Relaxed structures from a DFT study of Al at the Σ13 (431)[-111] symmetric tilt grain boundary in fcc Cu

They can include metastable forms and reference structures, such as a clean host or a free molecule. Learned potentials proposed many of the starting structures, and made any amorphous part.

A slab (AlCu203), relaxed in r2SCAN with the first 30 atoms held:
204
Lattice="8.2576 5.2632 0 -2.0644 10.5264 0 0 0 36.46" pbc="T T F"
Cu -0.029 3.389 15.951
Cu 2.035 8.652 15.951
Cu 4.101 13.914 15.951
Cu 2.105 2.071 16.213
Cu 4.17 7.334 16.213
Cu 6.234 12.597 16.213
Cu 0.033 5.803 16.358
Cu 6.226 5.803 16.358
Cu 2.098 11.066 16.358
Cu -0.005 1.479 17.526
Cu 4.051 5.285 17.508
Cu 2.059 6.742 17.526
Cu -0.078 10.548 17.508
Cu 6.115 10.548 17.508
Cu 4.125 12.004 17.526
Cu 4.105 2.859 17.551
Cu 1.799 4.215 17.596
Cu -0.025 8.122 17.551
Cu 6.169 8.122 17.551
Cu 3.864 9.479 17.596
Cu 5.928 14.742 17.596
Cu 0.005 5.762 18.693
Cu 6.199 5.762 18.693
Cu 2.071 11.025 18.693
Cu 2.086 2.026 18.859
Cu 4.151 7.29 18.859
Cu 6.215 12.553 18.859
Cu -0.052 3.346 19.14
Cu 2.012 8.609 19.14
Cu 4.077 13.871 19.14
Cu 4.169 4.812 6.5
Cu 0.04 10.076 6.501
Cu 6.234 10.075 6.5
Cu 0.014 3.403 6.798
Cu 2.078 8.666 6.798
Cu 4.142 13.929 6.797
Cu 2.068 1.976 7.097
Cu 4.133 7.239 7.097
Cu 6.197 12.502 7.097
Cu 0.014 5.822 7.394
Cu 6.208 5.822 7.394
Cu 2.079 11.086 7.394
Cu 2.069 4.395 7.724
Cu 4.134 9.658 7.724
Cu 6.198 14.92 7.725
Cu 4.125 2.95 8.061
Cu -0.004 8.213 8.061
Cu 6.189 8.213 8.061
Cu -0.002 1.539 8.405
Cu 2.063 6.802 8.405
Cu 4.127 12.066 8.405
Cu 4.124 5.418 8.817
Cu -0.005 10.681 8.817
Cu 6.188 10.68 8.817
Cu 0.011 3.989 9.159
Cu 6.205 3.99 9.158
Cu 2.076 9.253 9.158
Cu 2.072 2.584 9.515
Cu 4.136 7.848 9.514
Cu 6.201 13.11 9.515
Cu 0.022 6.427 9.844
Cu 6.216 6.427 9.844
Cu 2.087 11.69 9.844
Cu 2.08 5.01 10.208
Cu 4.145 10.274 10.208
Cu 6.209 15.537 10.209
Cu 4.139 3.584 10.53
Cu 0.01 8.847 10.531
Cu 6.204 8.847 10.531
Cu 0.018 2.171 10.909
Cu 2.082 7.435 10.908
Cu 4.147 12.698 10.908
Cu 4.154 6.025 11.251
Cu 0.025 11.288 11.251
Cu 6.218 11.288 11.251
Cu 0.021 4.596 11.589
Cu 6.214 4.596 11.589
Cu 2.085 9.859 11.588
Cu 2.073 3.186 11.973
Cu 4.138 8.449 11.972
Cu 6.202 13.712 11.972
Cu 0.03 7.029 12.298
Cu 6.223 7.029 12.298
Cu 2.095 12.293 12.298
Cu 0.039 0.354 12.67
Cu 2.103 5.618 12.669
Cu 4.167 10.881 12.67
Cu 4.14 4.179 12.952
Cu 0.011 9.442 12.954
Cu 6.204 9.442 12.953
Cu 0.018 2.779 13.398
Cu 2.082 8.042 13.397
Cu 4.147 13.305 13.397
Cu 2.107 1.384 13.716
Cu 4.171 6.647 13.716
Cu 6.236 11.91 13.716
Cu 0.046 5.196 14.01
Cu 6.239 5.196 14.01
Cu 2.11 10.459 14.009
Cu 2.052 3.801 14.466
Cu 4.115 9.064 14.467
Cu 6.18 14.326 14.467
Cu 0.03 7.641 14.773
Cu 6.223 7.641 14.772
Cu 2.094 12.905 14.772
Cu 0.074 0.947 15.132
Cu 2.139 6.21 15.131
Cu 4.203 11.473 15.132
Cu 4.161 4.748 15.293
Cu 0.032 10.01 15.294
Cu 6.226 10.011 15.293
Cu 4.114 4.696 19.724
Cu -0.015 9.958 19.724
Cu 6.178 9.958 19.724
Cu 0.039 0.893 19.915
Cu 2.103 6.158 19.91
Cu 4.168 11.421 19.915
Cu 0.001 7.591 20.292
Cu 6.194 7.592 20.292
Cu 2.065 12.856 20.291
Cu 2.02 3.753 20.601
Cu 4.084 9.017 20.601
Cu 6.149 14.279 20.603
Cu 0.001 5.145 21.046
Cu 6.195 5.146 21.044
Cu 2.065 10.409 21.044
Cu 2.07 1.327 21.338
Cu 4.134 6.591 21.341
Cu 6.197 11.854 21.339
Cu -0.013 2.724 21.666
Cu 2.052 7.988 21.669
Cu 4.115 13.251 21.671
Cu 4.106 4.131 22.089
Cu -0.022 9.393 22.089
Cu 6.171 9.394 22.089
Cu 0 0.301 22.387
Cu 2.065 5.567 22.375
Cu 4.128 10.829 22.387
Cu -0.006 6.976 22.757
Cu 6.187 6.977 22.758
Cu 2.057 12.241 22.759
Cu 2.042 3.131 23.088
Cu 4.107 8.397 23.089
Cu 6.171 13.657 23.093
Cu -0.014 4.542 23.468
Cu 6.179 4.543 23.466
Cu 2.049 9.807 23.466
Cu 4.117 5.969 23.805
Cu -0.013 11.232 23.801
Cu 6.181 11.234 23.802
Cu -0.015 2.122 24.144
Cu 2.05 7.384 24.145
Cu 4.114 12.65 24.146
Cu 4.107 3.535 24.515
Cu -0.021 8.797 24.515
Cu 6.172 8.798 24.515
Cu 2.048 4.96 24.829
Cu 4.11 10.22 24.849
Cu 6.176 15.482 24.849
Cu -0.016 6.37 25.207
Cu 6.176 6.372 25.209
Cu 2.048 11.635 25.209
Cu 2.042 2.521 25.555
Cu 4.103 7.786 25.554
Cu 6.171 13.049 25.563
Cu -0.026 3.939 25.919
Cu 6.169 3.94 25.917
Cu 2.039 9.202 25.914
Cu 4.106 5.364 26.263
Cu -0.022 10.626 26.257
Cu 6.168 10.625 26.257
Cu -0.018 1.519 26.602
Cu 2.045 6.781 26.61
Cu 4.111 12.045 26.608
Cu 4.099 2.936 26.953
Cu -0.028 8.196 26.953
Cu 6.158 8.197 26.951
Cu 2.037 4.35 27.263
Cu 4.099 9.606 27.288
Cu 6.17 14.875 27.293
Cu -0.045 5.768 27.64
Cu 6.155 5.769 27.643
Cu 2.022 11.036 27.642
Cu 2.02 1.894 28.061
Cu 4.085 7.156 28.053
Cu 6.154 12.416 28.059
Cu -0.047 3.3 28.399
Cu 2.019 8.574 28.391
Cu 4.089 13.828 28.392
Cu -0.034 10.012 28.735
Cu 6.158 10.011 28.736
Cu 4.093 4.75 28.75
Cu -0.027 0.914 29.066
Cu 2.039 6.184 29.07
Cu 4.102 11.441 29.058
Cu -0.036 7.594 29.364
Cu 6.15 7.589 29.362
Cu 2.029 12.858 29.388
Al 2.035 3.746 29.741
Cu 4.097 9.023 29.653
Cu 6.165 14.284 29.656
Cu 0.005 5.162 29.973
Cu 6.194 5.16 29.96
Cu 2.065 10.431 29.961

A slab (AlCu203), relaxed in r2SCAN with the first 30 atoms held:
204
Lattice="8.2576 5.2632 0 -2.0644 10.5264 0 0 0 36.46" pbc="T T F"
Cu -0.029 3.389 15.951
Cu 2.035 8.652 15.951
Cu 4.101 13.914 15.951
Cu 2.105 2.071 16.213
Cu 4.17 7.334 16.213
Cu 6.234 12.597 16.213
Cu 0.033 5.803 16.358
Cu 6.226 5.803 16.358
Cu 2.098 11.066 16.358
Cu -0.005 1.479 17.526
Cu 4.051 5.285 17.508
Cu 2.059 6.742 17.526
Cu -0.078 10.548 17.508
Cu 6.115 10.548 17.508
Cu 4.125 12.004 17.526
Cu 4.105 2.859 17.551
Cu 1.799 4.215 17.596
Cu -0.025 8.122 17.551
Cu 6.169 8.122 17.551
Cu 3.864 9.479 17.596
Cu 5.928 14.742 17.596
Cu 0.005 5.762 18.693
Cu 6.199 5.762 18.693
Cu 2.071 11.025 18.693
Cu 2.086 2.026 18.859
Cu 4.151 7.29 18.859
Cu 6.215 12.553 18.859
Cu -0.052 3.346 19.14
Cu 2.012 8.609 19.14
Cu 4.077 13.871 19.14
Cu 4.158 4.819 6.491
Cu 0.04 10.073 6.478
Cu 6.221 10.086 6.492
Cu -0.005 3.406 6.791
Cu 2.071 8.663 6.786
Cu 4.134 13.93 6.764
Cu 2.047 1.97 7.08
Cu 4.122 7.246 7.086
Cu 6.194 12.511 7.09
Cu 0.004 5.827 7.39
Cu 6.206 5.842 7.354
Cu 2.071 11.084 7.375
Cu 2.054 4.394 7.715
Cu 4.125 9.657 7.711
Cu 6.204 14.931 7.693
Cu 4.102 2.943 8.036
Cu -0.004 8.219 8.054
Cu 6.176 8.223 8.053
Cu -0.012 1.542 8.397
Cu 2.053 6.806 8.4
Cu 4.12 12.053 8.385
Cu 4.105 5.428 8.808
Cu -0.003 10.683 8.803
Cu 6.184 10.681 8.813
Al 6.202 3.994 9.136
Cu 2.078 9.257 9.149
Cu 0.001 3.988 9.155
Cu 2.059 2.581 9.506
Cu 4.132 7.853 9.508
Cu 6.213 13.105 9.517
Cu 0.023 6.425 9.841
Cu 6.211 6.437 9.837
Cu 2.084 11.688 9.835
Cu 2.071 5.008 10.204
Cu 4.146 10.271 10.204
Cu 6.22 15.54 10.206
Cu 4.127 3.581 10.52
Cu 0.02 8.849 10.525
Cu 6.202 8.847 10.529
Cu 0.016 2.17 10.909
Cu 2.085 7.434 10.902
Cu 4.15 12.688 10.91
Cu 4.15 6.027 11.249
Cu 0.031 11.29 11.247
Cu 6.221 11.281 11.252
Cu 0.02 4.592 11.589
Cu 6.218 4.597 11.599
Cu 2.092 9.859 11.585
Cu 2.071 3.183 11.97
Cu 4.141 8.445 11.97
Cu 6.208 13.709 11.975
Cu 0.032 7.028 12.292
Cu 6.226 7.027 12.296
Cu 2.097 12.291 12.294
Cu 0.043 0.354 12.668
Cu 2.104 5.614 12.665
Cu 4.169 10.875 12.67
Cu 4.14 4.175 12.948
Cu 0.015 9.443 12.948
Cu 6.206 9.438 12.953
Cu 0.02 2.779 13.399
Cu 2.084 8.04 13.393
Cu 4.147 13.302 13.399
Cu 2.109 1.384 13.714
Cu 4.172 6.644 13.714
Cu 6.237 11.908 13.714
Cu 0.046 5.197 14.007
Cu 6.24 5.196 14.014
Cu 2.111 10.458 14.007
Cu 2.052 3.8 14.465
Cu 4.116 9.06 14.465
Cu 6.182 14.326 14.465
Cu 0.03 7.641 14.768
Cu 6.223 7.64 14.77
Cu 2.094 12.903 14.772
Cu 0.075 0.946 15.13
Cu 2.139 6.209 15.13
Cu 4.204 11.47 15.132
Cu 4.161 4.746 15.292
Cu 0.033 10.011 15.291
Cu 6.225 10.009 15.293
Cu 4.114 4.696 19.724
Cu -0.015 9.958 19.724
Cu 6.178 9.959 19.724
Cu 0.039 0.893 19.914
Cu 2.104 6.156 19.914
Cu 4.168 11.42 19.915
Cu 0.001 7.591 20.292
Cu 6.194 7.592 20.291
Cu 2.065 12.856 20.292
Cu 2.021 3.753 20.601
Cu 4.085 9.016 20.602
Cu 6.149 14.279 20.601
Cu 0.003 5.146 21.045
Cu 6.196 5.146 21.045
Cu 2.067 10.409 21.045
Cu 2.07 1.327 21.339
Cu 4.135 6.59 21.34
Cu 6.199 11.854 21.34
Cu -0.011 2.723 21.667
Cu 2.053 7.987 21.666
Cu 4.117 13.25 21.668
Cu 4.108 4.13 22.089
Cu -0.021 9.393 22.088
Cu 6.173 9.393 22.089
Cu 0.002 0.301 22.384
Cu 2.066 5.564 22.385
Cu 4.13 10.828 22.386
Cu -0.005 6.977 22.759
Cu 6.189 6.977 22.758
Cu 2.06 12.24 22.758
Cu 2.045 3.132 23.09
Cu 4.109 8.396 23.09
Cu 6.173 13.659 23.09
Cu -0.012 4.542 23.465
Cu 6.181 4.543 23.466
Cu 2.052 9.806 23.465
Cu 4.119 5.969 23.802
Cu -0.01 11.232 23.802
Cu 6.184 11.232 23.802
Cu -0.012 2.121 24.143
Cu 2.052 7.385 24.143
Cu 4.117 12.648 24.143
Cu 4.111 3.534 24.515
Cu -0.018 8.798 24.515
Cu 6.175 8.797 24.515
Cu 2.05 4.956 24.848
Cu 4.114 10.219 24.849
Cu 6.178 15.483 24.848
Cu -0.014 6.371 25.208
Cu 6.179 6.371 25.208
Cu 2.051 11.634 25.208
Cu 2.044 2.522 25.557
Cu 4.109 7.785 25.557
Cu 6.173 13.048 25.557
Cu -0.021 3.939 25.915
Cu 6.172 3.939 25.916
Cu 2.043 9.202 25.915
Cu 4.107 5.362 26.258
Cu -0.022 10.625 26.258
Cu 6.172 10.625 26.258
Cu -0.015 1.518 26.606
Cu 2.05 6.781 26.605
Cu 4.114 12.045 26.606
Cu 4.102 2.933 26.953
Cu -0.026 8.196 26.953
Cu 6.167 8.196 26.953
Cu 2.041 4.343 27.29
Cu 4.105 9.606 27.29
Cu 6.17 14.869 27.29
Cu -0.04 5.766 27.642
Cu 6.153 5.766 27.642
Cu 2.024 11.029 27.642
Cu 2.027 1.89 28.057
Cu 4.092 7.152 28.058
Cu 6.156 12.416 28.057
Cu -0.038 3.302 28.393
Cu 2.026 8.565 28.393
Cu 4.091 13.828 28.394
Cu 4.099 4.745 28.737
Cu -0.03 10.009 28.737
Cu 6.163 10.009 28.737
Cu -0.022 0.91 29.058
Cu 2.043 6.173 29.059
Cu 4.107 11.437 29.058
Cu -0.029 7.588 29.366
Cu 6.164 7.589 29.365
Cu 2.035 12.851 29.365
Cu 2.042 3.755 29.657
Cu 4.106 9.019 29.656
Cu 6.171 14.282 29.657
Cu 0.006 5.161 29.96
Cu 6.199 5.161 29.96
Cu 2.07 10.424 29.96
